Relaxed surfaces of PClCd2 (I-42d)

Miller indices refer to the conventional cell with roughly a = 5.9 Å, c = 12.3 Å. A slab's termination, or an adsorbate's site, needn't be the most stable one. Unless it was free, the lattice is the bulk crystal's, which may come from another functional.

A (101) slab (12 Cd, 6 Cl and 6 P atoms), relaxed in r2SCAN with the first 10 atoms held:
24
Lattice="5.947 0 0 -2.9735 6.9703 0 0 0 29.5682" pbc="T T F"
Cd -1.487 5.354 11.621
Cl 0 3.165 12.569
Cd 4.156 1.105 13.241
Cl 2.974 6.016 13.913
Cd 1.487 3.826 14.861
P 2.974 1.896 15.258
Cd -1.182 6.807 15.93
P 0 4.747 16.603
Cd 4.46 2.817 17
Cl 0 0.628 17.947
Cl 0.331 5.55 7.185
Cd -1.151 4.039 8.412
Cl -0.012 1.707 8.576
Cd 1.546 6.484 9.35
P 2.914 4.455 9.889
Cd 1.853 2.3 10.504
P 3.037 0.264 11.207
Cd 1.277 5.526 18.557
Cl 2.949 3.398 19.254
Cd 1.449 1.424 20.379
P 0.016 6.4 20.532
Cd -0.263 4.247 21.599
Cd 4.558 0.789 21.767
P 0.414 2.154 22.562

A (110) slab (12 Cd, 6 Cl and 6 P atoms), relaxed in r2SCAN:
24
Lattice="7.578 0 0 -2.911 6.9966 0 0 0 25.3238" pbc="T T F"
P 6.149 3.287 6.805
Cl 3.629 0.164 7.685
Cd -1.219 5.555 7.689
Cd 4.111 3.036 8.095
Cd 0.145 2.715 8.618
Cl -2.865 6.925 9.29
P 2.253 3.571 9.573
Cd 1.955 6.019 9.819
Cl 5.891 3.571 11.534
Cd 3.246 2.493 11.583
P 3.676 0.065 11.718
Cd -1.574 6.248 11.776
Cd 2.215 6.248 13.547
P 7.465 0.065 13.605
Cd -0.543 2.493 13.741
Cl 2.102 3.571 13.789
Cd -1.834 6.019 15.504
P 6.042 3.571 15.751
Cl 0.924 6.925 16.034
Cd 3.934 2.715 16.706
Cd 0.322 3.036 17.229
Cl 7.418 0.164 17.639
Cd 2.57 5.555 17.635
P 2.36 3.287 18.519

A (101) slab (24 Cd, 12 Cl and 12 P atoms), relaxed in r2SCAN with the first 22 atoms held:
48
Lattice="7.578 0 0 -2.911 10.9401 0 0 0 30.5161" pbc="T T F"
Cl 5.244 4.228 11.896
Cl 0 9.698 11.896
Cd 1.719 1.214 12.569
Cd 4.053 6.684 12.569
Cl 6.7 0.375 13.241
Cl 1.455 5.845 13.241
Cd 5.269 2.601 14.189
Cd 0.025 8.071 14.189
P 2.911 1.991 14.586
P 5.244 7.461 14.586
Cd 1.48 3.886 15.258
Cd 3.814 9.356 15.258
P -0.878 3.607 15.93
P 1.455 9.077 15.93
Cd 3.175 0.262 16.327
Cd 5.508 5.732 16.327
Cl 2.911 5.224 17.275
Cl -2.334 10.694 17.275
Cd 6.964 2.21 17.947
Cd 1.719 7.68 17.947
Cl 4.366 1.37 18.62
Cl -0.878 6.84 18.62
Cl -1.635 9.829 7.427
P -0.145 6.018 8.214
Cl 3.676 4.975 8.364
Cd 3.017 0.088 8.698
Cd -0.09 0.53 8.83
P 5.165 0.99 9.327
Cd 5.539 7.044 9.329
Cd 1.78 6.919 9.389
Cd 0.29 4.034 9.546
Cd 3.914 3.088 9.969
P 1.537 1.977 10.183
P 3.626 8.04 10.527
Cd 2.532 10.208 11.158
Cd -2.264 8.982 19.325
P 2.924 8.505 19.949
P 0.283 2.648 20.22
Cd 1.505 10.5 20.558
Cd 2.418 3.564 20.944
P -0.865 9.956 21.21
Cd 6.065 3.907 21.296
Cd 3.433 6.59 21.326
Cd 0.196 0.593 21.627
Cd -0.387 7.796 22.077
P 4.044 4.555 22.464
Cl 5.523 0.565 22.703
Cl 0.406 5.72 22.816

A (211) slab (16 Cd, 8 Cl and 8 P atoms), relaxed in r2SCAN with the first 13 atoms held:
32
Lattice="7.578 0 0 0.5774 11.306 0 0 0 25.4398" pbc="T T F"
Cd 6.436 3.363 11.035
Cl 0.577 9.742 11.093
Cd 5.558 10.8 11.285
P 6.7 5.713 11.744
Cd 4.342 6.438 11.803
P 5.244 1.683 12.395
Cd 2.886 2.249 12.853
Cl 4.366 8.96 13.045
Cd 1.769 9.858 13.637
Cl 2.911 4.931 13.696
Cd 0.314 5.989 13.888
P 1.455 0.901 14.346
Cd 6.675 1.627 14.405
P 1.183 2.198 7.209
Cd 2.91 0.773 8.168
Cd 6.778 1.019 8.24
Cd 2.26 4.08 8.611
Cl 5.014 3.094 8.704
P 5.354 10.573 8.755
Cd 4.225 8.389 8.857
P 2.935 6.432 9.625
Cd 0.763 7.163 10.59
Cl 1.445 2.778 10.843
P 0.713 8.124 15.086
Cl 6.66 4.086 15.439
Cd 4.575 5.598 15.7
Cd 6.105 8.613 16.168
Cl 5.23 0.037 16.271
Cd 2.673 0.261 16.346
Cd 2.494 8.088 16.786
P 4.621 7.172 17.544
Cl 2.454 10.364 18.289

A (102) slab (20 Cd, 10 Cl and 10 P atoms), relaxed in r2SCAN with the first 8 atoms held:
40
Lattice="5.947 0 0 0 17.3332 0 0 0 23.4751" pbc="T T F"
Cd 1.487 0.335 11.516
P 2.974 2.293 11.738
Cd 1.791 4.46 11.738
P 2.974 6.626 11.738
Cl 2.974 10.959 11.738
Cd 1.182 13.126 11.738
Cl 2.974 15.293 11.738
Cd 1.487 8.584 11.959
P 3.336 10.907 6.858
P 3.686 6.239 7.1
Cd 2.872 8.551 7.073
Cl 3.164 15.422 7.336
Cl 2.94 2.291 7.556
Cd 1.877 4.868 7.909
Cd 1.816 0.024 8.018
Cd 1.525 12.039 7.95
Cd 4.367 10.964 9.155
Cd 4.88 15.084 9.333
Cd 4.079 6.74 9.519
P 5.898 -0.001 9.557
Cl 0.074 4.288 9.573
P 5.916 12.879 9.599
Cl 5.944 8.738 9.721
Cd 4.474 1.99 9.803
Cd 4.474 6.929 13.672
Cl 5.944 0.181 13.754
Cl 0.074 4.631 13.902
P 5.898 8.92 13.918
P 5.916 13.373 13.876
Cd 4.079 2.179 13.956
Cd 4.88 11.169 14.142
Cd 4.367 15.288 14.32
Cd 1.816 8.895 15.457
Cd 1.525 14.213 15.525
Cd 1.877 4.051 15.566
Cl 2.94 6.628 15.919
Cl 3.164 10.83 16.139
Cd 2.872 0.368 16.402
P 3.686 2.68 16.375
P 3.336 15.345 16.617
